Relaxed structures from a DFT study of one HCl molecule in organosilicate glass (SiCOH) with CH2 as a quarter of its bridges (modelled as Si32C16O48H32)

They can include metastable forms, forms that only their symmetry keeps from distorting, and reference structures, such as a clean host or a free molecule. Many lattices were held, and may come from another functional. Learned potentials proposed many of the starting structures, and made any amorphous part.

A cell of the film with one added HCl (16 C, 1 Cl, 33 H, 48 O and 32 Si atoms), relaxed in r2SCAN+rVV10:
130
Lattice="11.8382 0.1619 0.2626 0.1612 11.999 0.07 0.2624 0.0721 12.0268" pbc="T T T"
C 9.429 9.135 0.26
O 8.105 4.06 0.472
H 9.846 10.03 0.743
O 4.826 1.437 0.811
H 1.397 0.95 0.885
O 8.363 6.608 0.933
O 2.395 9.826 0.984
H 7.444 11.513 1.031
H 4.148 3.863 1.393
Si 8.541 8.108 1.565
Si 5.908 9.684 1.551
H 7.321 2.471 1.74
Si 8.084 5.174 1.655
C 6.708 11.329 1.824
O 7.049 8.61 1.975
Si 5.63 0.886 2.133
H 1.16 4.896 2.143
H 10.343 4.845 2.438
O 6.641 5.112 2.383
C 4.114 4.062 2.471
H 2.49 7.37 2.482
O 4.598 9.506 2.488
Si 2.981 9.675 2.482
C 6.719 2.272 2.634
H 3.955 5.149 2.575
H 7.305 11.147 2.735
H 0.283 3.492 2.772
O 2.357 1.713 2.892
H 10.575 8.294 2.911
C 1.067 4.222 3.005
C 9.38 4.964 2.957
Si 5.853 3.854 3.136
C 9.532 8.036 3.148
H 1.107 8.295 3.057
C 2.194 8.18 3.167
Si 2.654 3.287 3.281
O 2.575 11.042 3.253
O 4.617 0.539 3.381
H 7.414 1.967 3.422
H 9.23 4.042 3.535
Si 3.021 0.448 3.702
H 9.171 8.834 3.812
Si 9.647 6.428 4.093
Si 0.64 5.19 4.508
O 11.196 6.327 4.624
Cl 10.887 1.712 4.885
O 3.008 3.304 4.883
O 1.911 6.081 4.95
Si 2.478 7.597 4.874
C 6.056 4.092 4.986
H 6.818 0.724 5.122
H 7.038 4.591 5.056
H 5.322 4.842 5.325
O 4.053 7.543 5.271
H 11.359 2.804 5.434
O 8.683 6.394 5.421
C 2.663 0.588 5.489
H 1.587 0.408 5.608
H 8.205 1.724 5.573
O 0.325 4.132 5.735
H 8.921 10.642 5.847
C 7.247 1.327 5.936
O 1.708 8.559 5.92
Si 3.117 2.244 6.119
O 6.513 7.65 6.142
H 3.34 11.787 6.092
Si 6.132 2.763 6.296
Si 4.979 7.97 6.517
O 4.629 2.249 6.688
Si 7.897 7.016 6.696
O 4.76 9.537 6.843
H 9.996 11.618 6.816
C 9.115 10.958 6.884
Si 0.982 3.99 7.223
O 11.18 9.038 7.243
O 2.092 2.822 7.251
Si 0.924 8.931 7.272
O 8.742 8.181 7.414
Si 7.748 12.13 7.376
O 6.762 3.41 7.658
O 1.656 5.391 7.672
O 1.321 10.454 7.677
O 6.334 11.396 7.696
O 7.57 5.897 7.818
O 4.551 7.16 7.843
Si 9.696 9.441 7.769
Si 5.052 10.536 8.091
O 3.728 11.424 8.341
O 1.32 7.871 8.445
O 11.61 3.816 8.504
Si 6.882 4.671 8.63
O 8.051 0.861 8.697
Si 2.191 11.173 8.854
Si 1.591 6.357 8.983
O 1.458 0.648 9.182
O 5.393 5.072 9.156
Si 4.583 6.462 9.297
H 3.894 2.266 9.426
O 9.822 9.632 9.39
O 5.333 9.724 9.448
O 3.037 6.264 9.743
O 7.768 4.284 9.916
Si 11.648 4.106 10.114
H 11.182 6.474 10.19
H 2.751 9.194 10.197
Si 7.678 0.715 10.259
C 2.12 10.08 10.32
C 12.099 5.895 10.379
O 5.348 7.347 10.417
O 7.597 8.78 10.379
H 1.085 9.729 10.437
O 6.082 0.736 10.486
Si 1.802 1.595 10.501
C 3.582 2.155 10.474
O 0.891 2.945 10.511
Si 5.996 8.817 10.595
O 10.208 3.768 10.721
Si 8.871 9.741 10.709
H 3.641 3.156 10.921
O 8.412 11.299 10.892
Si 8.655 3.538 11.033
O 8.344 1.945 11.077
H 0.536 5.91 11.164
Si 4.72 0.995 11.335
O 4.148 11.558 11.593
Si 2.628 10.994 11.816
H 0.347 0.278 11.972
C 1.42 0.512 11.97
H 10.56 8.583 12.021
O 5.709 9.394 12.062

A cell of the film with one added HCl (16 C, 1 Cl, 33 H, 48 O and 32 Si atoms), relaxed in r2SCAN+rVV10:
130
Lattice="11.8382 0.1619 0.2626 0.1612 11.999 0.07 0.2624 0.0721 12.0268" pbc="T T T"
C 9.45 9.143 0.281
O 8.101 4.071 0.473
H 9.158 1.277 0.673
O 4.77 1.423 0.826
H 9.855 10.042 0.769
H 1.428 0.928 0.866
O 8.368 6.613 0.946
O 2.448 9.82 0.964
H 7.41 11.526 1.023
H 4.108 3.872 1.375
Si 8.552 8.114 1.578
Si 5.91 9.688 1.561
Cl 9.844 1.004 1.741
H 7.238 2.502 1.711
Si 8.069 5.183 1.665
C 6.689 11.342 1.827
O 7.061 8.624 1.978
Si 5.594 0.887 2.143
H 1.09 4.842 2.134
O 6.612 5.123 2.365
C 4.07 4.073 2.453
H 10.312 4.81 2.465
H 2.483 7.361 2.475
O 4.609 9.495 2.507
Si 2.991 9.664 2.477
C 6.664 2.294 2.62
H 3.891 5.158 2.556
H 7.31 11.176 2.724
H 0.242 3.448 2.823
O 2.334 1.697 2.887
C 1.028 4.189 3.014
C 9.351 4.959 2.979
H 1.106 8.294 3.048
H 10.567 8.315 2.955
Si 5.808 3.876 3.122
C 9.525 8.039 3.171
C 2.193 8.175 3.157
O 2.566 11.028 3.246
Si 2.625 3.276 3.271
O 4.597 0.532 3.4
H 7.391 2.003 3.383
H 9.175 4.045 3.563
Si 2.998 0.436 3.701
H 9.14 8.826 3.834
Si 9.652 6.426 4.109
Si 0.633 5.169 4.519
O 11.206 6.329 4.612
O 3.007 3.289 4.867
O 1.921 6.066 4.922
Si 2.472 7.585 4.864
C 6.019 4.111 4.972
H 6.988 4.633 5.042
H 6.919 0.759 5.108
H 5.268 4.838 5.323
O 4.046 7.55 5.276
C 2.615 0.587 5.484
O 8.707 6.389 5.452
H 1.532 0.442 5.593
H 8.254 1.8 5.615
O 0.328 4.146 5.751
C 7.295 1.371 5.94
O 1.691 8.538 5.912
H 8.948 10.678 5.867
Si 3.107 2.237 6.109
O 6.512 7.601 6.136
H 3.258 11.773 6.099
Si 6.121 2.775 6.273
Si 4.988 7.964 6.513
O 4.633 2.21 6.646
Si 7.905 7.012 6.714
O 4.822 9.54 6.829
C 9.131 10.986 6.909
H 10.023 11.634 6.861
Si 0.984 3.989 7.217
O 11.169 9.034 7.244
Si 7.604 0.169 7.319
O 2.11 2.828 7.254
Si 0.916 8.917 7.267
O 8.714 8.211 7.422
O 6.722 3.435 7.641
O 1.674 5.382 7.688
O 1.322 10.441 7.666
O 6.341 11.448 7.69
Si 9.694 9.449 7.782
O 7.598 5.901 7.854
O 4.552 7.175 7.85
Si 5.082 10.546 8.077
O 3.736 11.404 8.316
O 1.308 7.863 8.444
O 11.628 3.813 8.519
Si 6.879 4.673 8.635
O 8.067 0.896 8.717
Si 2.201 11.156 8.84
Si 1.6 6.354 8.989
O 1.475 0.635 9.167
O 5.405 5.095 9.18
Si 4.588 6.483 9.306
H 3.912 2.25 9.401
O 9.834 9.634 9.403
O 5.388 9.75 9.438
O 3.045 6.284 9.754
O 7.76 4.222 9.908
Si 11.672 4.102 10.124
H 11.202 6.464 10.228
H 2.765 9.171 10.169
Si 7.706 0.724 10.278
C 2.141 10.06 10.303
C 3.596 2.157 10.449
C 12.124 5.888 10.401
O 5.352 7.374 10.42
O 7.618 8.782 10.409
H 1.107 9.713 10.433
O 6.121 0.793 10.523
Si 1.82 1.581 10.487
O 0.893 2.921 10.523
Si 6.014 8.836 10.603
O 10.22 3.788 10.73
Si 8.893 9.741 10.73
H 3.652 3.164 10.882
O 8.432 11.305 10.901
Si 8.674 3.549 11.041
O 8.419 1.928 11.127
H 0.577 5.897 11.182
Si 4.724 1.004 11.33
O 4.185 11.546 11.528
Si 2.671 10.978 11.789
C 1.465 0.488 11.948
H 0.397 0.239 11.954
H 10.588 8.599 12.047
O 5.715 9.406 12.069

A cell of the film with one added HCl (16 C, 1 Cl, 33 H, 48 O and 32 Si atoms), relaxed in r2SCAN+rVV10:
130
Lattice="11.8382 0.1619 0.2626 0.1612 11.999 0.07 0.2624 0.0721 12.0268" pbc="T T T"
C 9.474 9.111 0.285
O 8.099 4.01 0.493
H 9.88 10.005 0.78
H 1.334 1.009 0.909
O 4.819 1.388 0.915
O 8.396 6.566 0.941
O 2.325 9.91 1.069
H 7.477 11.509 1.126
H 4.141 3.832 1.417
Si 5.906 9.679 1.534
Si 8.545 8.075 1.56
Si 8.089 5.139 1.666
H 7.295 2.455 1.758
O 7.032 8.571 1.898
C 6.723 11.303 1.895
H 1.126 4.804 2.134
Si 5.644 0.856 2.227
O 6.64 5.098 2.388
C 4.109 4.041 2.493
H 10.338 4.779 2.479
H 2.487 7.373 2.502
O 4.591 9.49 2.459
Si 2.978 9.683 2.529
H 3.942 5.129 2.587
C 6.726 2.266 2.675
H 0.277 3.417 2.833
H 7.296 11.075 2.811
O 2.384 1.675 2.958
C 1.056 4.165 3.023
C 9.371 4.926 2.982
H 10.483 8.39 3.04
H 1.113 8.292 3.101
Si 5.849 3.851 3.157
C 9.457 8.026 3.193
C 2.203 8.178 3.196
Si 2.657 3.264 3.318
H 7.451 1.998 3.448
O 2.623 11.014 3.382
O 4.651 0.521 3.494
H 9.193 4.023 3.581
Si 3.05 0.435 3.803
H 8.973 8.758 3.854
Si 9.649 6.403 4.104
Si 0.634 5.169 4.508
O 11.216 6.338 4.569
O 3.016 3.314 4.917
O 1.921 6.057 4.92
Si 2.495 7.565 4.892
C 6.041 4.11 5.006
H 6.869 0.791 5.098
H 7.015 4.623 5.079
H 5.292 4.85 5.33
O 4.075 7.469 5.277
O 8.716 6.337 5.457
C 2.646 0.622 5.577
H 8.224 1.8 5.626
H 1.563 0.46 5.673
O 0.31 4.171 5.753
C 7.263 1.369 5.944
H 8.717 10.498 5.875
O 1.745 8.516 5.965
O 6.55 7.619 6.149
Si 3.099 2.288 6.182
H 3.291 11.827 6.217
Si 6.12 2.789 6.322
Si 5.004 7.9 6.518
H 9.927 11.533 6.604
O 4.622 2.281 6.735
Si 7.933 6.989 6.718
O 4.751 9.463 6.831
C 9.051 10.911 6.841
Si 0.952 4.055 7.229
O 2.075 2.89 7.298
Si 0.963 8.946 7.304
O 11.218 9.105 7.257
Si 7.708 12.108 7.335
O 8.797 8.154 7.413
O 6.288 11.384 7.553
O 6.771 3.422 7.68
O 1.652 5.45 7.682
O 1.405 10.457 7.703
Si 9.715 9.441 7.772
O 7.588 5.902 7.864
O 4.603 7.094 7.855
Si 5.089 10.469 8.053
O 3.793 11.345 8.388
O 11.575 3.946 8.523
O 1.324 7.904 8.503
H 9.609 1.069 8.606
O 7.932 0.81 8.71
Cl 10.9 0.926 8.67
Si 6.912 4.668 8.671
Si 2.26 11.156 8.904
Si 1.599 6.38 9.014
O 1.666 0.677 9.211
O 5.436 5.06 9.239
Si 4.604 6.443 9.33
O 9.814 9.616 9.394
O 5.508 9.693 9.389
H 3.968 2.389 9.562
O 3.053 6.263 9.761
O 7.831 4.256 9.924
Si 11.665 4.147 10.138
Si 7.646 0.669 10.309
H 11.206 6.518 10.254
H 2.705 9.192 10.312
C 12.118 5.93 10.433
O 5.339 7.357 10.448
C 2.088 10.095 10.384
Si 1.865 1.651 10.53
O 0.952 2.991 10.46
O 7.651 8.691 10.471
H 1.043 9.765 10.454
O 6.069 0.707 10.581
C 3.633 2.226 10.596
Si 6.045 8.8 10.607
Si 8.902 9.701 10.738
O 10.255 3.751 10.797
O 8.398 11.252 10.905
O 8.375 1.908 11.054
H 3.683 3.199 11.1
Si 8.694 3.506 11.055
H 0.575 5.942 11.212
Si 4.71 0.998 11.426
O 4.094 11.582 11.628
H 0.307 0.377 11.928
Si 2.568 11.041 11.869
C 1.386 0.58 11.982
O 5.708 9.463 12.027
H 10.612 8.566 12.055

A cell of the film with one added HCl (16 C, 1 Cl, 33 H, 48 O and 32 Si atoms), relaxed in r2SCAN+rVV10:
130
Lattice="12.4767 0.0585 -0.1955 0.0595 11.8126 0.023 -0.1961 0.0232 11.8297" pbc="T T T"
Si 1.942 10.902 0.057
H 2.274 3.838 0.17
C 2.324 2.774 0.431
C 10.298 0.265 0.512
H 7.674 8.533 0.504
H 1.283 2.464 0.608
O 0.48 11.226 0.614
Si 6.729 6.27 0.686
H 10.183 1.326 0.773
H 9.395 11.598 0.761
H 8.908 7.349 0.92
H 7.459 3.925 0.967
H 2.455 5.88 1.018
O 5.188 6.742 1.095
C 7.879 7.668 1.151
O 2.942 10.725 1.314
O 5.339 11.779 1.253
Si 11.744 11.31 1.491
C 7.176 4.733 1.653
O 4.741 3.261 1.903
O 11.399 9.758 1.911
Si 3.226 2.684 2.048
H 11.959 5.039 2.019
C 2.518 6.249 2.05
H 1.951 7.19 2.072
Si 4.029 11.542 2.186
H 8.049 4.934 2.289
Si 4.288 6.633 2.46
O 3.324 1.15 2.604
Si 5.818 4.158 2.744
Si 7.861 8.265 2.903
C 12.234 0.459 2.962
H 0.831 0.601 3.037
H 11.741 1.44 2.962
C 12.351 4.966 3.043
O 2.38 3.563 3.12
O 6.643 9.312 3.17
Si 1.743 5.073 3.261
O 4.986 5.438 3.344
O 4.344 8.01 3.325
O 9.26 9.006 3.251
Si 10.87 9.083 3.291
H 12.142 3.939 3.384
O 11.528 7.621 3.488
O 4.415 10.668 3.473
Si 5.173 9.287 3.855
O 6.438 3.286 3.957
O 7.654 7.061 3.99
H 9.043 1.974 4.081
Si 11.461 6.134 4.179
O 9.871 5.737 4.35
O 11.307 10.038 4.513
H 9.784 3.465 4.638
O 2.17 5.647 4.727
Si 12.037 11.495 4.654
C 9.12 2.652 4.948
Si 8.552 6.313 5.125
Si 7.411 3.331 5.261
O 10.99 0.644 5.487
O 5.253 9.246 5.475
H 1.565 10.204 5.516
H 1.791 0.135 5.622
C 1.111 11.156 5.819
C 7.521 5.033 5.947
C 12.202 6.096 5.89
H 6.507 5.448 6.024
Si 9.871 1.532 6.221
Si 1.517 5.556 6.216
O 6.664 2.356 6.346
H 12.086 7.108 6.303
O 9.072 7.342 6.283
O 6.236 11.563 6.295
H 1.319 3.076 6.413
H 11.574 5.443 6.513
H 2.949 3.687 6.644
Si 6.043 9.998 6.664
O 8.631 0.615 6.753
O 7.506 9.34 6.841
C 1.896 3.862 6.918
Si 7.047 0.926 6.964
H 7.902 4.936 6.975
O 2.289 6.653 7.14
H 5.018 6.918 7.281
O 10.616 2.223 7.517
Si 8.462 8.22 7.507
O 11.65 10.519 7.609
Si 0.65 11.149 7.59
O 0.473 0.9 8.03
H 5.067 5.313 7.992
O 5.215 9.869 8.061
C 4.886 6.373 8.231
O 9.689 8.882 8.307
Si 11.862 1.936 8.526
O 7.583 7.291 8.505
O 1.685 10.319 8.529
O 6.723 0.981 8.554
Si 3.076 6.605 8.575
H -0.081 7.502 8.564
Si 1.723 3.712 8.751
Si 11.077 9.548 8.792
O 0.122 3.313 9.049
O 2.83 8.056 9.269
O 2.604 2.499 9.403
Si 6.229 6.951 9.385
C -0.092 8.243 9.374
Si 1.577 9.042 9.54
C 2.224 5.292 9.607
Si 5.734 9.85 9.604
O 7.27 10.432 9.621
O 9.018 0.581 9.736
Si 7.477 0.22 9.765
O 11.43 1.301 9.953
H 1.331 5.789 10.015
H 11.71 4.293 10.069
H 12.14 7.765 10.104
O 5.758 8.339 10.133
O 10.834 10.483 10.108
Si 10.381 0.187 10.524
H 2.861 5.054 10.469
H 5.978 4.87 10.647
H 7.649 5.382 10.584
O 4.894 10.818 10.604
C 6.625 5.757 10.727
O 2.108 0.337 10.897
Si 2.794 1.805 10.854
Cl 11.04 4.979 10.968
O 4.39 1.583 11.056
O 1.74 9.551 11.068
O 6.818 0.657 11.185
Si 5.267 0.304 11.488

A cell of the film with one added HCl (16 C, 1 Cl, 33 H, 48 O and 32 Si atoms), relaxed in r2SCAN+rVV10:
130
Lattice="12.4767 0.0585 -0.1955 0.0595 11.8126 0.023 -0.1961 0.0232 11.8297" pbc="T T T"
Si 1.947 10.9 0.06
H 2.293 3.843 0.172
C 2.332 2.779 0.434
C 10.3 0.259 0.509
H 7.667 8.54 0.507
H 1.289 2.475 0.609
O 0.482 11.213 0.613
Si 6.722 6.276 0.685
H 10.177 1.317 0.775
H 9.399 11.586 0.753
H 8.903 7.354 0.914
H 7.445 3.928 0.965
H 2.465 5.884 1.014
O 5.185 6.752 1.099
C 7.875 7.671 1.148
O 2.945 10.727 1.319
O 5.339 11.789 1.253
Si 11.745 11.303 1.488
C 7.172 4.738 1.653
O 4.744 3.262 1.913
O 11.395 9.753 1.908
H 11.953 5.062 2.013
C 2.518 6.252 2.046
Si 3.23 2.686 2.054
H 1.949 7.192 2.067
Si 4.032 11.545 2.189
H 8.049 4.938 2.282
Si 4.286 6.64 2.464
O 3.324 1.151 2.61
Si 5.82 4.165 2.751
Si 7.859 8.259 2.905
C 12.235 0.452 2.958
H 0.833 0.594 3.033
H 11.742 1.433 2.96
C 12.349 4.969 3.034
O 2.379 3.565 3.121
O 6.642 9.305 3.176
Si 1.744 5.076 3.257
O 4.982 5.443 3.347
O 4.335 8.015 3.33
O 9.258 8.998 3.254
Si 10.868 9.078 3.29
H 12.137 3.938 3.36
O 11.531 7.617 3.483
O 4.421 10.672 3.475
Si 5.171 9.288 3.86
O 6.442 3.299 3.965
O 7.653 7.05 3.987
H 9.043 1.976 4.08
Si 11.461 6.134 4.18
O 9.873 5.736 4.351
O 11.309 10.033 4.511
H 9.789 3.462 4.645
O 2.167 5.654 4.72
Si 12.038 11.489 4.651
C 9.122 2.65 4.95
Si 8.554 6.312 5.129
Si 7.417 3.334 5.269
O 10.99 0.638 5.481
O 5.25 9.245 5.48
H 1.568 10.2 5.51
H 1.793 0.131 5.616
C 1.114 11.152 5.814
C 12.203 6.093 5.888
C 7.537 5.031 5.962
H 6.525 5.446 6.062
Si 9.87 1.524 6.218
Si 1.519 5.559 6.211
O 6.665 2.355 6.347
H 12.087 7.105 6.302
O 9.07 7.354 6.275
O 6.232 11.563 6.293
H 1.344 3.075 6.4
H 11.571 5.445 6.51
H 2.967 3.703 6.644
O 8.629 0.606 6.748
Si 6.042 9.999 6.668
O 7.504 9.341 6.849
C 1.91 3.866 6.911
Si 7.047 0.923 6.962
H 7.944 4.929 6.98
O 2.289 6.659 7.133
H 5.015 6.916 7.274
O 10.615 2.206 7.516
Si 8.464 8.219 7.509
O 11.657 10.513 7.604
Si 0.655 11.143 7.586
O 0.479 0.893 8.029
H 5.068 5.313 7.99
O 5.213 9.876 8.065
C 4.885 6.373 8.226
O 9.69 8.883 8.306
Si 11.866 1.928 8.521
O 7.582 7.293 8.51
O 1.694 10.319 8.525
O 6.724 0.975 8.553
Si 3.075 6.606 8.569
H -0.08 7.499 8.577
Si 1.717 3.713 8.742
Si 11.08 9.546 8.789
O 0.113 3.316 9.014
H 11.278 4.572 9.13
Cl 10.247 5.36 9.295
O 2.835 8.056 9.267
O 2.59 2.502 9.406
Si 6.224 6.953 9.383
C -0.085 8.248 9.379
Si 1.585 9.045 9.539
C 2.212 5.297 9.597
Si 5.734 9.853 9.608
O 7.271 10.431 9.63
O 9.021 0.582 9.736
Si 7.479 0.22 9.766
O 11.437 1.298 9.952
H 1.312 5.796 9.989
H 12.144 7.78 10.113
O 5.753 8.34 10.133
O 10.837 10.482 10.104
Si 10.385 0.185 10.521
H 2.836 5.062 10.468
H 7.608 5.345 10.578
O 4.895 10.822 10.608
H 5.924 4.889 10.656
C 6.599 5.756 10.728
O 2.109 0.341 10.904
Si 2.793 1.808 10.855
O 4.391 1.588 11.05
O 1.755 9.553 11.067
O 6.819 0.663 11.184
Si 5.268 0.311 11.487

A cell of the film with one added HCl (16 C, 1 Cl, 33 H, 48 O and 32 Si atoms), relaxed in r2SCAN+rVV10:
130
Lattice="12.4767 0.0585 -0.1955 0.0595 11.8126 0.023 -0.1961 0.0232 11.8297" pbc="T T T"
Si 1.944 10.895 0.065
H 2.34 3.85 0.167
C 2.355 2.785 0.43
C 10.286 0.218 0.498
H 7.605 8.524 0.486
H 1.304 2.5 0.589
Si 6.704 6.243 0.648
O 0.489 11.224 0.634
H 9.404 11.51 0.732
H 10.114 1.263 0.785
H 7.419 3.891 0.922
H 8.87 7.363 0.865
H 2.443 5.907 1.026
O 5.165 6.706 1.065
C 7.839 7.654 1.117
O 5.334 11.757 1.242
O 2.944 10.687 1.321
Si 11.737 11.301 1.494
C 7.169 4.709 1.609
O 4.758 3.221 1.945
O 11.419 9.743 1.924
H 11.955 5.086 2.002
Si 3.232 2.671 2.058
C 2.517 6.251 2.065
H 1.959 7.198 2.114
H 8.062 4.903 2.217
Si 4.025 11.527 2.176
Si 4.296 6.611 2.451
O 3.308 1.128 2.596
Si 5.843 4.142 2.746
Si 7.862 8.226 2.874
C 12.19 0.473 2.962
H 0.779 0.658 3.044
H 11.653 1.43 2.957
C 12.339 4.975 3.025
O 2.376 3.555 3.12
Cl 7.984 0.312 3.234
O 9.275 8.924 3.218
O 6.679 9.338 3.164
H 7.435 10.974 3.187
H 12.107 3.944 3.336
Si 1.737 5.065 3.264
O 4.999 5.422 3.333
O 4.397 7.996 3.304
Si 10.88 9.076 3.302
O 11.583 7.639 3.54
O 4.437 10.661 3.465
Si 5.187 9.283 3.851
O 6.513 3.316 3.959
O 7.6 7.051 3.972
H 9.341 2.357 4.086
Si 11.458 6.135 4.184
O 9.849 5.797 4.313
O 11.245 10.063 4.52
O 2.153 5.639 4.731
Si 12.001 11.508 4.655
C 9.213 2.805 5.079
H 9.846 3.697 5.08
Si 8.53 6.34 5.113
Si 7.446 3.369 5.29
O 10.992 0.672 5.506
O 5.279 9.246 5.466
H 1.529 10.193 5.495
H 1.772 0.121 5.598
C 1.087 11.149 5.802
C 12.173 6.004 5.899
C 7.499 5.078 5.96
H 6.483 5.492 6.009
Si 1.507 5.526 6.224
Si 9.88 1.549 6.261
O 6.68 2.379 6.349
O 9.058 7.386 6.25
O 6.218 11.586 6.292
H 1.385 3.046 6.414
H 11.996 6.972 6.387
H 11.572 5.272 6.458
O 8.63 0.621 6.749
H 2.997 3.704 6.661
Si 6.045 10.021 6.661
O 7.515 9.381 6.844
C 1.936 3.849 6.924
Si 7.051 0.94 6.955
H 7.868 5.006 6.994
O 2.247 6.651 7.144
H 4.99 6.946 7.251
Si 8.456 8.242 7.495
O 10.612 2.201 7.579
O 11.647 10.492 7.588
Si 0.64 11.14 7.578
H 5.055 5.332 7.941
O 0.467 0.877 8.044
O 5.207 9.873 8.049
C 4.869 6.387 8.194
O 9.687 8.866 8.313
O 6.731 0.982 8.549
O 7.567 7.3 8.475
O 1.681 10.305 8.51
Si 11.885 1.94 8.559
Si 3.061 6.601 8.566
H -0.073 7.479 8.573
Si 1.734 3.694 8.756
Si 11.08 9.536 8.782
O 0.155 3.298 9.043
Si 6.21 6.957 9.35
O 2.827 8.051 9.268
O 2.633 2.486 9.404
C -0.092 8.23 9.372
Si 1.574 9.039 9.532
C 2.249 5.278 9.607
Si 5.732 9.853 9.591
O 7.271 10.426 9.605
O 9.033 0.567 9.722
Si 7.489 0.213 9.754
O 11.454 1.289 9.985
H 1.356 5.757 10.038
H 12.144 7.769 10.113
O 5.751 8.338 10.115
O 10.851 10.471 10.098
Si 10.393 0.173 10.52
H 2.909 5.044 10.451
H 7.62 5.366 10.538
H 5.949 4.864 10.594
O 4.897 10.819 10.594
C 6.599 5.749 10.684
O 2.131 0.336 10.924
Si 2.816 1.805 10.857
O 4.414 1.587 11.062
O 1.73 9.555 11.058
O 6.833 0.641 11.18
Si 5.28 0.299 11.482

A cell of the film with one added HCl (16 C, 1 Cl, 33 H, 48 O and 32 Si atoms), relaxed in r2SCAN+rVV10:
130
Lattice="12.4767 0.0585 -0.1955 0.0595 11.8126 0.023 -0.1961 0.0232 11.8297" pbc="T T T"
Si 1.965 10.884 0.038
H 2.315 3.86 0.164
Cl 11.395 7.078 0.27
C 2.336 2.796 0.431
C 10.299 0.161 0.498
H 7.537 8.569 0.531
H 1.287 2.507 0.594
O 0.502 11.151 0.629
Si 6.685 6.279 0.683
H 9.427 11.417 0.695
H 10.094 1.195 0.804
H 11.528 8.261 0.815
H 8.825 7.42 0.875
H 7.425 3.935 0.961
H 2.406 5.934 1.035
O 5.134 6.718 1.081
C 7.799 7.7 1.153
O 2.981 10.701 1.282
O 5.365 11.781 1.271
Si 11.763 11.263 1.492
C 7.154 4.745 1.649
O 4.741 3.25 1.93
O 11.453 9.691 1.95
Si 3.221 2.684 2.052
H 11.926 5.006 2.056
C 2.488 6.263 2.078
H 1.919 7.201 2.144
Si 4.036 11.537 2.177
H 8.036 4.952 2.269
Si 4.265 6.635 2.468
O 3.304 1.137 2.58
Si 5.811 4.168 2.757
C 12.213 0.457 2.94
H 11.69 1.422 2.906
Si 7.839 8.268 2.909
H 0.805 0.626 3.019
O 2.37 3.556 3.126
C 12.335 4.947 3.07
O 9.272 8.964 3.232
O 6.655 9.344 3.215
Si 1.727 5.064 3.274
O 4.361 8.018 3.322
H 12.137 3.927 3.439
O 4.969 5.443 3.351
Si 10.87 9.068 3.359
O 4.404 10.673 3.475
O 11.568 7.639 3.63
Si 5.17 9.301 3.868
O 6.445 3.309 3.972
O 7.63 7.064 3.995
H 9.053 2.008 4.11
Si 11.458 6.109 4.224
O 9.853 5.755 4.345
O 11.246 10.1 4.53
H 9.784 3.505 4.662
O 2.154 5.638 4.737
Si 12.023 11.535 4.652
C 9.124 2.69 4.974
Si 8.538 6.327 5.129
Si 7.411 3.354 5.281
O 11.011 0.714 5.484
O 5.231 9.265 5.49
H 1.549 10.226 5.497
H 1.793 0.155 5.575
C 1.107 11.186 5.792
C 12.178 5.952 5.931
C 7.511 5.056 5.966
H 6.497 5.471 6.038
Si 9.882 1.571 6.244
Si 1.523 5.52 6.233
O 9.069 7.365 6.274
O 6.243 11.58 6.298
O 6.668 2.371 6.36
H 1.421 3.042 6.434
H 11.606 5.171 6.455
H 11.949 6.887 6.457
O 8.644 0.631 6.749
H 3.027 3.709 6.695
Si 6.035 10.018 6.67
O 7.494 9.35 6.844
C 1.962 3.852 6.94
Si 7.061 0.938 6.968
H 7.892 4.965 6.993
O 2.269 6.653 7.136
H 5.029 6.934 7.259
Si 8.463 8.239 7.504
O 10.616 2.243 7.551
O 11.659 10.563 7.577
Si 0.661 11.193 7.568
O 0.479 0.932 8.023
H 5.079 5.326 7.965
O 5.208 9.9 8.068
C 4.896 6.384 8.206
H 0.032 7.633 8.329
O 9.701 8.907 8.281
Si 11.884 1.974 8.547
O 7.595 7.305 8.511
O 1.715 10.367 8.492
O 6.747 0.987 8.56
Si 3.084 6.616 8.559
Si 11.107 9.557 8.74
Si 1.739 3.718 8.77
O 0.154 3.326 9.052
O 2.867 8.088 9.221
C -0.036 8.261 9.225
O 2.637 2.51 9.418
Si 6.229 6.961 9.373
Si 1.609 9.071 9.478
C 2.254 5.31 9.613
Si 5.734 9.86 9.607
O 7.274 10.431 9.621
O 9.042 0.554 9.737
Si 7.495 0.215 9.768
H 12.202 7.667 9.873
O 11.45 1.292 9.962
H 1.36 5.797 10.033
O 5.752 8.345 10.124
O 10.885 10.459 10.086
Si 10.413 0.157 10.508
H 2.907 5.08 10.465
H 5.972 4.875 10.631
H 7.638 5.402 10.596
O 4.905 10.823 10.621
C 6.609 5.769 10.722
O 2.099 0.352 10.912
Si 2.804 1.814 10.865
O 1.751 9.553 11.018
O 4.398 1.58 11.084
O 6.836 0.659 11.188
Si 5.286 0.307 11.504
